Relaxed crystal structures

Li23Mg6V3N16 (I-43m), relaxed in r2SCAN:
{"group": "I-43m", "cell": {"a": 9.823}, "sites": [["V", "6b", 0, 0.5, 0.5], ["Mg", "12e", 0.2384, 0, 0], ["Li", "2a", 0, 0, 0], ["Li", "12d", 0.25, 0.5, 0], ["Li", "8c", 0.2527, 0.2527, 0.2527], ["Li", "24g", 0.2605, 0.2605, 0.0088], ["N", "8c", 0.1262, 0.1262, 0.1262], ["N", "24g", 0.39, 0.39, 0.1121]]}

MgCoN (P42/mmc), relaxed in PBEsol:
{"group": "P4_2/mmc", "cell": {"a": 3.438, "c": 5.83}, "sites": [["Mg", "2e", 0, 0, 0.25], ["Co", "2b", 0.5, 0.5, 0], ["N", "2c", 0, 0.5, 0]]}

Li4Ca7LaNi4N8 (P-4), relaxed in r2SCAN:
{"group": "P-4", "cell": {"a": 7.427, "c": 6.668}, "sites": [["La", "1a", 0, 0, 0], ["Ca", "1b", 0, 0, 0.5], ["Ca", "1c", 0.5, 0.5, 0], ["Ca", "1d", 0.5, 0.5, 0.5], ["Ca", "2g", 0, 0.5, -0.0006], ["Ca", "2g", 0, 0.5, 0.4997], ["Ni", "4h", 0.2494, 0.251, 0.252], ["Li", "4h", 0.2539, 0.7426, 0.2607], ["N", "4h", 0.002, 0.251, 0.2513], ["N", "4h", 0.4903, 0.251, 0.2506]]}

Ca2CuNiN2 (P42/mnm), relaxed in PBEsol:
{"group": "P4_2/mnm", "cell": {"a": 5.07, "c": 6.815}, "sites": [["Ni", "2a", 0, 0, 0], ["Cu", "2b", 0, 0, 0.5], ["Ca", "4d", 0, 0.5, 0.25], ["N", "4f", 0.2479, 0.2479, 0]]}

Ca3CuNi2N3 (Cccm), relaxed in r2SCAN:
{"group": "Cccm", "cell": {"a": 15.24, "b": 5.075, "c": 6.908}, "sites": [["Cu", "4c", 0, 0, 0], ["Ni", "8l", 0.1676, 0.5041, 0], ["N", "8l", 0.0848, 0.2536, 0], ["N", "4f", 0.25, 0.75, 0], ["Ca", "8g", 0.1687, 0, 0.25], ["Ca", "4b", 0, 0.5, 0.25]]}

LiCa6Ni5N6 (Pmmm), relaxed in r2SCAN:
{"group": "Pmmm", "cell": {"a": 10.988, "b": 3.526, "c": 6.886}, "sites": [["Li", "1a", 0, 0, 0], ["Ni", "2i", 0.338, 0, 0], ["Ni", "1c", 0, 0, 0.5], ["Ni", "2j", 0.3375, 0, 0.5], ["N", "2i", 0.173, 0, 0], ["N", "1b", 0.5, 0, 0], ["N", "1g", 0, 0.5, 0.5], ["N", "2l", 0.337, 0.5, 0.5], ["Ca", "4x", 0.1768, 0.5, 0.249], ["Ca", "2t", 0.5, 0.5, 0.2488]]}
